Relaxed structures from a DFT study of C on Si's site near the interface of nitrided SiO2 on 4H-SiC(11-20)

They can include metastable forms and reference structures, such as a clean host or a free molecule. Learned potentials proposed many of the starting structures, and made any amorphous part.

A periodic cell (C69H4N12O60Si106), relaxed in r2SCAN:
251
Lattice="10.6618 0 0 0 10.0772 0 0.2082 1.0451 27.3764" pbc="T T T"
C 2.895 2.123 0.509
Si 2.765 0.19 0.601
Si 1.002 2.02 0.576
Si 8.039 0.431 0.719
Si 9.847 5.452 0.664
Si 6.237 7.841 0.714
C 6.326 9.715 0.697
N 1.054 0.249 0.781
Si 6.303 2.884 0.761
Si 4.619 5.311 0.764
N 0.908 5.363 0.829
N 7.886 2.182 0.901
N 6.239 4.635 0.897
C 0.957 6.894 0.859
N 4.656 7.061 0.887
N 10.107 7.17 0.892
C 8.941 4.688 2.123
C 7.264 7.204 2.135
Si 9.072 7.852 2.15
C 3.651 9.66 2.139
C 8.992 9.741 2.15
Si 0.083 0.307 2.214
Si 5.405 0.284 2.195
C 0.019 2.203 2.189
C 5.384 2.166 2.229
Si 3.621 2.757 2.169
Si 8.922 2.818 2.177
C 3.614 4.647 2.208
Si 7.182 5.317 2.196
C 1.839 7.166 2.161
Si 3.635 7.773 2.153
Si 1.873 5.289 2.273
Si 2.742 0.235 3.697
Si 8.087 0.274 3.727
C 2.714 2.133 3.697
C 8.078 2.175 3.748
Si 0.937 2.776 3.72
Si 9.841 5.308 3.712
C 4.513 7.189 3.728
C 9.853 7.208 3.738
Si 0.964 7.817 3.711
Si 6.319 7.819 3.709
C 0.962 9.699 3.722
C 6.308 9.709 3.721
Si 6.292 2.788 3.753
C 0.951 4.649 3.753
C 6.304 4.685 3.753
Si 4.516 5.289 3.753
Si 0.077 0.256 5.273
Si 5.411 0.256 5.263
C 0.07 2.148 5.272
C 5.397 2.152 5.276
Si 3.616 2.764 5.258
Si 8.958 2.78 5.282
C 3.621 4.655 5.279
C 8.959 4.672 5.262
Si 1.847 5.291 5.282
Si 7.182 5.302 5.284
C 1.858 7.188 5.253
C 7.186 7.196 5.261
Si 3.636 7.813 5.268
Si 8.964 7.82 5.271
C 3.631 9.702 5.253
C 8.962 9.708 5.268
C 2.733 2.147 6.807
C 8.064 2.154 6.82
Si 0.956 2.77 6.811
Si 6.285 2.776 6.815
C 0.957 4.661 6.816
C 6.29 4.665 6.819
Si 4.512 5.29 6.817
Si 9.845 5.296 6.809
C 4.517 7.188 6.812
C 9.849 7.19 6.808
Si 0.966 7.811 6.799
Si 6.294 7.814 6.802
C 0.964 9.698 6.813
C 6.293 9.703 6.804
Si 2.739 10.33 6.804
Si 8.071 10.336 6.81
C 5.395 2.15 8.347
C 1.852 7.185 8.338
C 7.184 7.188 8.338
Si 8.961 7.81 8.346
C 3.624 9.7 8.349
Si 5.402 10.332 8.342
C 0.067 2.145 8.352
Si 3.619 2.771 8.355
Si 8.951 2.77 8.361
C 3.62 4.66 8.353
C 8.953 4.66 8.35
Si 1.844 5.29 8.353
Si 7.178 5.294 8.354
Si 3.628 7.811 8.352
C 8.959 9.699 8.35
Si 0.073 10.328 8.361
C 2.725 2.144 9.903
C 8.056 2.146 9.903
Si 0.945 2.763 9.898
Si 6.279 2.773 9.886
C 0.951 4.652 9.89
C 6.285 4.662 9.892
Si 4.51 5.29 9.891
Si 9.836 5.284 9.894
C 4.521 7.188 9.893
C 9.851 7.18 9.881
Si 0.968 7.804 9.88
Si 6.299 7.81 9.877
C 0.96 9.693 9.913
C 6.291 9.698 9.873
Si 2.737 10.325 9.9
Si 8.07 10.328 9.892
C 10.716 2.136 11.436
C 5.394 2.155 11.419
Si 3.604 2.772 11.45
C 8.934 4.648 11.441
C 3.629 4.664 11.429
Si 1.843 5.274 11.425
Si 7.161 5.293 11.435
C 1.86 7.182 11.406
C 7.188 7.189 11.41
Si 3.641 7.806 11.44
Si 8.976 7.806 11.419
C 3.623 9.703 11.448
C 8.952 9.698 11.436
Si 5.411 10.33 11.407
Si 8.931 2.753 11.458
Si 10.73 10.315 11.47
C 6.304 9.698 12.947
C 2.677 2.149 13.032
C 8.03 2.131 13.037
Si 0.9 2.725 13.008
Si 6.259 2.774 12.98
C 0.939 4.63 12.973
C 6.274 4.665 13.015
Si 4.489 5.294 12.994
Si 9.851 5.288 12.956
C 4.562 7.177 13.008
C 9.897 7.175 12.952
Si 1.004 7.793 12.965
Si 6.329 7.802 12.971
Si 2.715 10.341 12.998
Si 8.082 10.303 13.007
C 0.961 9.681 13.073
N 2.021 7.108 14.232
N 10.586 2.005 14.324
N 5.231 2.143 14.26
N 3.499 4.628 14.309
N 7.331 7.14 14.272
N 9.02 9.582 14.346
Si 1.887 5.373 14.41
Si 8.944 7.82 14.434
Si 5.354 10.454 14.368
Si 9.001 2.767 14.536
Si 3.647 2.875 14.469
C 9.003 4.671 14.544
Si 7.243 5.38 14.471
Si 3.596 7.823 14.474
C 3.656 9.688 14.475
Si 10.611 10.328 14.567
H 3.146 10.045 15.38
O 6.341 10.087 15.583
O 0.922 5.156 15.73
O 9.651 7.112 15.745
H 8.419 2.27 15.802
O 6.459 4.929 15.815
Si 9.981 5.5 15.918
O 4.185 7.313 15.9
O 3.124 2.521 15.991
O 0.454 9.884 16.085
O 4.138 4.66 17.131
Si 5.722 5.028 17.235
Si 6.38 9.993 17.166
Si 3.31 3.302 17.42
O 9.523 5.055 17.407
Si 4.618 7.576 17.434
O 5.121 9.1 17.637
O 7.763 9.322 17.593
Si 0.529 9.953 17.724
O 6.393 1.396 17.761
O 5.816 6.543 17.78
O 0.377 1.426 18.122
O 1.884 3.551 18.114
O 6.381 3.972 18.259
O 1.945 9.422 18.307
O 3.387 7.305 18.445
O 4.194 2.47 18.505
O 10.068 9.128 18.572
Si 5.802 2.533 18.715
Si 0.909 2.636 19.032
Si 9.831 4.998 18.993
Si 8.515 9.264 19.015
O 0.396 6.007 19.338
O 10.273 3.508 19.434
Si 2.721 8.458 19.362
O 7.878 7.999 19.787
O 8.571 5.465 19.911
O 8.249 10.562 19.961
O 3.943 9.205 20.107
O 6.262 2.269 20.223
O 1.722 2.115 20.325
O 1.754 7.856 20.515
Si 0.622 6.741 20.768
Si 8.389 6.84 20.775
Si 7.171 1.16 20.977
O 9.86 7.353 21.26
Si 4.543 9.744 21.503
O 6.138 10.077 21.479
O 3.787 1.065 21.745
Si 2.354 1.787 21.765
O 0.999 5.662 21.924
O 7.386 6.639 22.021
O 7.986 1.95 22.137
O 2.638 3.128 22.631
O 9.605 4.099 22.626
O 4.196 8.643 22.639
O 1.294 10.917 22.553
O 6.916 4.232 22.906
Si 8.236 3.285 23.03
Si 10.791 5.091 23.174
Si 6.75 5.808 23.276
O 5.22 6.328 23.561
Si 4.8 7.879 23.932
O 10.15 6.298 24.008
Si 1.033 10.801 24.147
Si 2.326 3.357 24.201
O 1.128 4.424 24.246
O 6.231 8.563 24.182
O 10.113 10.855 24.38
O 8.474 2.832 24.576
O 7.616 5.983 24.644
O 1.705 9.486 24.76
O 1.765 1.988 24.863
O 8.83 8.252 24.922
O 7.547 10.533 24.985
O 3.612 3.807 25.056
Si 9.026 6.655 25.086
Si 8.854 1.38 25.17
O 3.816 8.112 25.215
Si 7.401 8.95 25.188
Si 2.702 9.062 25.961
Si 4.107 4.045 26.576
O 9.413 6.158 26.584
O 7.008 8.414 26.655
O 3.402 10.364 26.688
O 9.16 1.347 26.751
O 5.669 3.538 26.777
H 0.494 3.632 26.792
O 4.162 5.67 26.816
O 1.731 8.37 27.051
H 6 11.106 27.179

A periodic cell (C69H4N12O60Si106, charge +1, net moment 1 μB), relaxed in r2SCAN:
251
Lattice="10.6618 0 0 0 10.0772 0 0.2082 1.0451 27.3764" pbc="T T T"
Si 2.616 0.095 0.611
C 2.718 2.088 0.554
Si 0.965 2.871 0.605
Si 10.057 5.477 0.641
Si 8.037 0.404 0.704
Si 6.241 7.818 0.7
C 6.321 9.693 0.69
Si 6.283 2.853 0.752
N 0.921 4.633 0.81
Si 4.613 5.279 0.752
N 7.871 2.155 0.889
N 6.237 4.604 0.874
N 4.663 7.035 0.887
C 1.008 7.823 0.911
N 1.02 9.391 0.911
N 10.256 7.229 0.957
C 0.071 2.097 2.097
Si 8.945 2.79 2.134
C 8.99 4.699 2.08
C 1.829 7.219 2.13
C 7.27 7.177 2.125
C 3.639 9.655 2.128
Si 0.093 0.183 2.154
Si 5.392 0.271 2.177
C 5.361 2.153 2.225
Si 3.588 2.74 2.179
C 3.597 4.651 2.2
Si 1.833 5.291 2.152
Si 7.208 5.29 2.158
Si 3.657 7.759 2.162
Si 9.067 7.826 2.162
C 8.974 9.71 2.15
Si 2.737 0.218 3.699
Si 8.087 0.262 3.713
C 2.713 2.117 3.715
C 8.088 2.167 3.724
Si 0.936 2.749 3.691
Si 6.289 2.777 3.737
C 0.958 4.652 3.715
C 6.313 4.67 3.731
Si 4.514 5.275 3.735
Si 9.842 5.294 3.7
C 4.527 7.175 3.733
Si 0.971 7.804 3.739
Si 6.328 7.803 3.699
C 0.955 9.689 3.747
C 6.303 9.697 3.712
C 9.852 7.194 3.755
Si 0.073 0.249 5.272
Si 5.413 0.244 5.253
C 0.066 2.141 5.257
C 5.402 2.14 5.271
Si 3.614 2.754 5.259
Si 8.95 2.772 5.269
C 3.626 4.643 5.272
C 8.959 4.659 5.255
Si 1.841 5.271 5.26
Si 7.178 5.29 5.269
C 1.864 7.168 5.264
C 7.185 7.183 5.261
Si 3.642 7.799 5.267
Si 8.963 7.809 5.274
C 3.631 9.687 5.257
C 8.956 9.698 5.268
C 2.731 2.136 6.808
C 8.063 2.143 6.814
Si 0.948 2.762 6.804
Si 6.28 2.767 6.811
C 0.957 4.649 6.807
C 6.29 4.654 6.812
Si 4.505 5.28 6.813
Si 9.838 5.286 6.803
C 4.517 7.175 6.816
C 9.848 7.179 6.814
Si 0.967 7.8 6.803
Si 6.295 7.805 6.799
C 0.96 9.688 6.82
C 6.289 9.692 6.803
Si 2.738 10.32 6.803
Si 8.069 10.328 6.807
C 0.064 2.136 8.348
C 5.392 2.141 8.345
C 8.951 4.651 8.348
C 1.849 7.175 8.343
C 7.18 7.178 8.339
Si 8.96 7.803 8.35
Si 5.401 10.325 8.341
Si 3.61 2.762 8.359
Si 8.942 2.763 8.361
C 3.618 4.65 8.352
Si 1.835 5.28 8.351
Si 7.169 5.286 8.353
Si 3.628 7.802 8.355
C 3.62 9.691 8.353
C 8.953 9.691 8.351
Si 0.072 10.32 8.365
C 2.72 2.137 9.906
C 8.052 2.139 9.903
Si 0.936 2.756 9.901
Si 6.27 2.766 9.889
C 0.947 4.645 9.889
C 6.282 4.654 9.891
Si 4.501 5.283 9.895
Si 9.826 5.277 9.898
C 4.517 7.179 9.898
C 9.846 7.172 9.885
Si 0.966 7.797 9.888
Si 6.297 7.804 9.882
C 0.955 9.686 9.919
C 6.286 9.691 9.875
Si 2.734 10.319 9.906
Si 8.067 10.322 9.897
C 5.388 2.15 11.419
C 10.71 2.13 11.438
C 8.93 4.642 11.443
C 3.623 4.658 11.431
Si 1.833 5.268 11.432
Si 7.152 5.287 11.441
C 1.854 7.174 11.411
C 7.183 7.183 11.413
Si 3.638 7.8 11.45
Si 8.972 7.801 11.428
C 8.947 9.692 11.438
Si 5.407 10.325 11.415
Si 8.923 2.747 11.465
Si 3.595 2.766 11.459
C 3.617 9.697 11.453
Si 10.726 10.309 11.48
C 2.671 2.145 13.037
C 8.024 2.126 13.039
Si 0.893 2.72 13.016
Si 6.252 2.77 12.986
C 0.932 4.625 12.976
C 6.268 4.661 13.017
Si 4.482 5.29 13.002
Si 9.842 5.283 12.966
C 4.556 7.172 13.012
C 9.891 7.17 12.957
Si 0.999 7.789 12.977
Si 6.323 7.798 12.98
C 6.298 9.693 12.951
Si 2.711 10.337 13.009
Si 8.076 10.299 13.016
C 0.955 9.677 13.079
N 2.016 7.103 14.236
N 10.577 2.001 14.325
N 5.225 2.139 14.259
N 3.491 4.624 14.31
N 7.326 7.135 14.274
N 9.016 9.577 14.347
Si 1.88 5.37 14.42
Si 8.938 7.815 14.445
Si 5.353 10.451 14.382
Si 8.993 2.764 14.545
Si 3.642 2.872 14.482
Si 7.236 5.375 14.48
Si 3.592 7.819 14.485
C 3.653 9.685 14.482
C 8.996 4.667 14.55
Si 10.606 10.325 14.581
H 3.145 10.039 15.39
O 6.35 10.092 15.586
O 0.913 5.15 15.733
O 9.647 7.108 15.749
H 8.408 2.26 15.805
O 6.447 4.923 15.815
Si 9.973 5.496 15.932
O 4.186 7.306 15.901
O 3.122 2.518 15.998
O 0.446 9.878 16.09
O 4.133 4.66 17.129
Si 5.716 5.028 17.243
Si 6.381 9.998 17.175
Si 3.307 3.303 17.431
O 9.512 5.051 17.415
Si 4.618 7.579 17.438
O 5.117 9.104 17.624
O 7.761 9.326 17.608
Si 0.522 9.957 17.735
O 6.389 1.403 17.764
O 5.817 6.545 17.777
O 0.363 1.434 18.11
O 1.877 3.553 18.11
O 6.38 3.975 18.263
O 1.944 9.432 18.305
O 3.386 7.314 18.444
O 4.192 2.474 18.513
O 10.064 9.133 18.583
Si 5.801 2.537 18.726
Si 0.901 2.637 19.029
Si 9.827 5.004 19.005
Si 8.512 9.27 19.034
O 0.394 6.016 19.331
O 10.271 3.513 19.442
Si 2.725 8.47 19.361
O 7.872 8.006 19.806
O 8.571 5.473 19.926
O 8.246 10.571 19.976
O 3.949 9.22 20.1
O 6.262 2.278 20.233
O 1.723 2.101 20.309
O 1.759 7.866 20.512
Si 0.629 6.749 20.761
Si 8.396 6.849 20.792
Si 7.17 1.173 20.993
O 9.871 7.364 21.259
Si 4.54 9.746 21.506
O 6.133 10.092 21.495
O 3.765 1.054 21.77
Si 2.33 1.77 21.757
O 1.012 5.664 21.911
O 7.41 6.65 22.054
O 7.985 1.966 22.153
O 1.254 10.895 22.52
O 2.588 3.109 22.634
O 9.617 4.115 22.646
O 4.197 8.623 22.626
O 6.935 4.247 22.956
Si 8.252 3.296 23.051
Si 10.805 5.118 23.17
Si 6.785 5.824 23.317
O 5.249 6.332 23.606
Si 4.807 7.884 23.927
O 10.177 6.351 23.979
Si 0.976 10.778 24.108
Si 2.273 3.332 24.202
O 6.224 8.592 24.176
O 1.136 4.462 24.259
O 10.058 10.802 24.347
O 8.501 2.837 24.596
O 7.666 6.013 24.681
O 1.673 9.474 24.732
O 1.661 1.978 24.843
O 8.835 8.307 24.899
O 7.509 10.561 25.029
O 3.567 3.72 25.082
Si 9.078 6.718 25.076
Si 8.847 1.373 25.173
O 3.814 8.131 25.212
Si 7.393 8.969 25.182
Si 2.704 9.104 25.915
Si 4.044 3.959 26.599
O 9.55 6.294 26.574
O 7.014 8.395 26.644
O 3.369 10.434 26.633
O 9.184 1.319 26.755
O 5.603 3.456 26.813
H 0.416 3.614 26.753
O 4.121 5.588 26.843
O 1.816 8.388 27.103
H 5.993 11.076 27.171

A periodic cell (C69H4N12O60Si106, charge +2), relaxed in r2SCAN:
251
Lattice="10.6618 0 0 0 10.0772 0 0.2082 1.0451 27.3764" pbc="T T T"
Si 2.63 0.095 0.598
C 2.733 2.083 0.551
Si 0.978 2.866 0.6
Si 10.068 5.471 0.631
Si 8.049 0.402 0.692
Si 6.297 2.851 0.744
Si 4.625 5.275 0.744
Si 6.253 7.815 0.689
C 6.332 9.69 0.685
N 0.932 4.628 0.809
N 7.883 2.152 0.889
N 6.249 4.601 0.872
N 4.675 7.031 0.887
C 1.018 7.819 0.901
N 1.035 9.386 0.918
N 10.269 7.225 0.958
Si 0.099 0.184 2.148
C 0.084 2.094 2.096
Si 8.954 2.788 2.13
C 9.002 4.696 2.079
Si 1.843 5.286 2.149
C 1.839 7.214 2.131
C 7.279 7.174 2.123
C 3.648 9.651 2.127
C 8.983 9.706 2.148
Si 5.403 0.271 2.165
C 5.373 2.151 2.222
Si 3.599 2.738 2.174
C 3.609 4.649 2.198
Si 7.218 5.288 2.153
Si 3.667 7.755 2.153
Si 9.076 7.823 2.155
Si 2.745 0.218 3.69
Si 8.094 0.262 3.705
C 2.722 2.115 3.713
C 8.096 2.165 3.722
Si 0.944 2.748 3.69
Si 6.295 2.777 3.734
C 0.967 4.649 3.715
C 6.322 4.669 3.73
Si 4.52 5.273 3.732
Si 9.849 5.291 3.698
C 4.535 7.173 3.732
Si 0.979 7.801 3.733
Si 6.337 7.801 3.691
C 0.965 9.685 3.748
C 6.31 9.695 3.709
C 9.861 7.19 3.754
Si 5.418 0.245 5.246
Si 0.076 0.249 5.266
C 0.07 2.14 5.256
C 5.407 2.139 5.268
Si 3.618 2.755 5.258
Si 8.953 2.774 5.27
C 3.632 4.642 5.272
C 8.964 4.659 5.255
Si 1.845 5.27 5.261
Si 7.181 5.29 5.268
C 1.869 7.167 5.265
C 7.189 7.183 5.26
Si 3.647 7.799 5.261
Si 8.968 7.809 5.268
C 3.636 9.687 5.257
C 8.959 9.697 5.266
C 2.732 2.137 6.806
C 8.065 2.144 6.813
Si 0.947 2.765 6.806
Si 6.279 2.769 6.811
C 0.959 4.65 6.808
C 6.292 4.656 6.812
Si 4.505 5.282 6.814
Si 9.837 5.288 6.805
C 4.518 7.176 6.817
C 9.849 7.18 6.814
Si 0.969 7.801 6.8
Si 6.298 7.807 6.794
C 0.961 9.688 6.821
C 6.29 9.693 6.802
Si 2.739 10.322 6.797
Si 8.071 10.33 6.802
C 5.389 2.143 8.343
C 10.722 2.138 8.348
C 8.949 4.653 8.349
C 1.847 7.177 8.345
C 7.178 7.181 8.34
Si 8.96 7.806 8.348
Si 5.4 10.328 8.338
Si 3.606 2.766 8.361
Si 8.937 2.767 8.364
C 3.616 4.653 8.352
Si 1.83 5.284 8.355
Si 7.165 5.29 8.356
Si 3.627 7.806 8.352
C 3.617 9.693 8.354
C 8.951 9.693 8.351
Si 0.07 10.323 8.362
C 2.714 2.141 9.905
C 8.047 2.142 9.904
Si 0.927 2.761 9.907
Si 6.262 2.771 9.893
C 0.941 4.649 9.89
C 6.277 4.658 9.892
Si 4.493 5.289 9.9
Si 9.818 5.283 9.904
C 4.512 7.183 9.9
C 9.841 7.176 9.887
Si 0.962 7.802 9.888
Si 6.294 7.81 9.881
C 0.949 9.69 9.921
C 6.28 9.696 9.876
Si 2.73 10.323 9.905
Si 8.064 10.326 9.897
C 10.702 2.136 11.44
C 5.378 2.154 11.419
C 8.923 4.646 11.446
C 3.613 4.662 11.432
Si 1.822 5.275 11.439
Si 7.142 5.293 11.448
C 1.846 7.179 11.413
C 7.176 7.187 11.414
Si 8.967 7.807 11.431
C 8.939 9.697 11.439
Si 5.402 10.33 11.418
Si 3.584 2.771 11.467
Si 8.912 2.753 11.472
Si 3.631 7.806 11.453
C 3.608 9.702 11.456
Si 10.72 10.315 11.484
C 8.014 2.131 13.042
C 2.661 2.151 13.039
Si 0.881 2.727 13.026
Si 6.241 2.777 12.993
C 0.923 4.63 12.98
C 6.257 4.666 13.018
Si 4.471 5.297 13.009
Si 9.829 5.29 12.977
C 4.546 7.178 13.014
C 9.881 7.176 12.961
Si 0.991 7.796 12.983
Si 6.315 7.804 12.985
C 6.289 9.699 12.952
Si 2.703 10.343 13.015
Si 8.069 10.304 13.022
C 0.944 9.684 13.082
N 2.007 7.11 14.238
N 10.564 2.006 14.328
N 5.212 2.143 14.259
N 3.475 4.629 14.309
N 7.317 7.14 14.276
N 9.009 9.582 14.348
Si 1.867 5.379 14.432
Si 5.346 10.455 14.39
Si 3.631 2.876 14.496
Si 7.224 5.381 14.49
Si 3.584 7.825 14.494
Si 8.927 7.821 14.456
C 3.643 9.691 14.487
Si 8.981 2.771 14.557
C 8.985 4.672 14.556
Si 10.599 10.33 14.594
H 3.138 10.043 15.398
O 6.35 10.099 15.586
O 0.9 5.155 15.736
H 8.392 2.262 15.812
O 6.43 4.922 15.814
O 9.638 7.112 15.754
Si 9.96 5.501 15.947
O 4.184 7.302 15.898
O 3.112 2.52 16.004
O 0.445 9.879 16.091
O 4.125 4.659 17.127
Si 6.377 10.001 17.18
Si 5.708 5.028 17.251
Si 3.299 3.305 17.445
O 9.496 5.051 17.421
Si 4.613 7.579 17.44
O 5.107 9.106 17.612
O 7.755 9.324 17.608
Si 0.52 9.957 17.743
O 6.379 1.406 17.762
O 5.813 6.547 17.776
O 0.356 1.436 18.104
O 1.866 3.556 18.112
O 6.375 3.974 18.265
O 1.943 9.436 18.307
O 3.375 7.311 18.434
O 4.187 2.478 18.522
O 10.06 9.129 18.579
Si 5.797 2.537 18.734
Si 0.89 2.636 19.031
Si 9.816 5.001 19.015
Si 8.508 9.268 19.036
O 0.385 6.012 19.33
O 10.258 3.508 19.442
Si 2.722 8.467 19.362
O 7.871 8.004 19.807
O 8.561 5.47 19.933
O 8.245 10.572 19.973
O 3.956 9.204 20.096
O 6.263 2.276 20.237
O 1.716 2.096 20.305
O 1.755 7.863 20.509
Si 0.626 6.746 20.761
Si 8.393 6.849 20.797
Si 7.172 1.168 20.995
O 9.869 7.36 21.263
Si 4.544 9.739 21.5
O 6.136 10.085 21.494
Si 2.334 1.763 21.748
O 3.768 1.047 21.753
O 1.014 5.658 21.906
O 7.41 6.652 22.06
O 7.987 1.958 22.157
O 1.262 10.886 22.515
O 2.594 3.101 22.628
O 9.622 4.106 22.645
O 4.198 8.621 22.627
Si 8.256 3.291 23.05
O 6.94 4.243 22.958
Si 10.811 5.109 23.166
Si 6.787 5.819 23.319
O 5.252 6.326 23.611
Si 4.813 7.879 23.921
O 10.185 6.34 23.979
Si 0.982 10.773 24.1
Si 2.279 3.324 24.193
O 6.229 8.59 24.176
O 1.143 4.454 24.257
O 10.064 10.796 24.343
O 8.506 2.834 24.598
O 7.668 6.009 24.685
O 1.673 9.468 24.734
O 1.669 1.97 24.84
O 8.845 8.302 24.896
O 7.517 10.556 25.041
O 3.574 3.711 25.077
Si 9.082 6.712 25.069
Si 8.855 1.369 25.167
O 3.823 8.124 25.214
Si 7.403 8.963 25.175
Si 2.712 9.098 25.904
Si 4.058 3.955 26.586
O 9.556 6.291 26.573
O 7.028 8.387 26.642
O 3.378 10.428 26.63
O 9.202 1.316 26.753
O 5.616 3.451 26.81
H 0.428 3.601 26.752
O 4.131 5.582 26.842
O 1.827 8.387 27.104
H 6.01 11.071 27.161
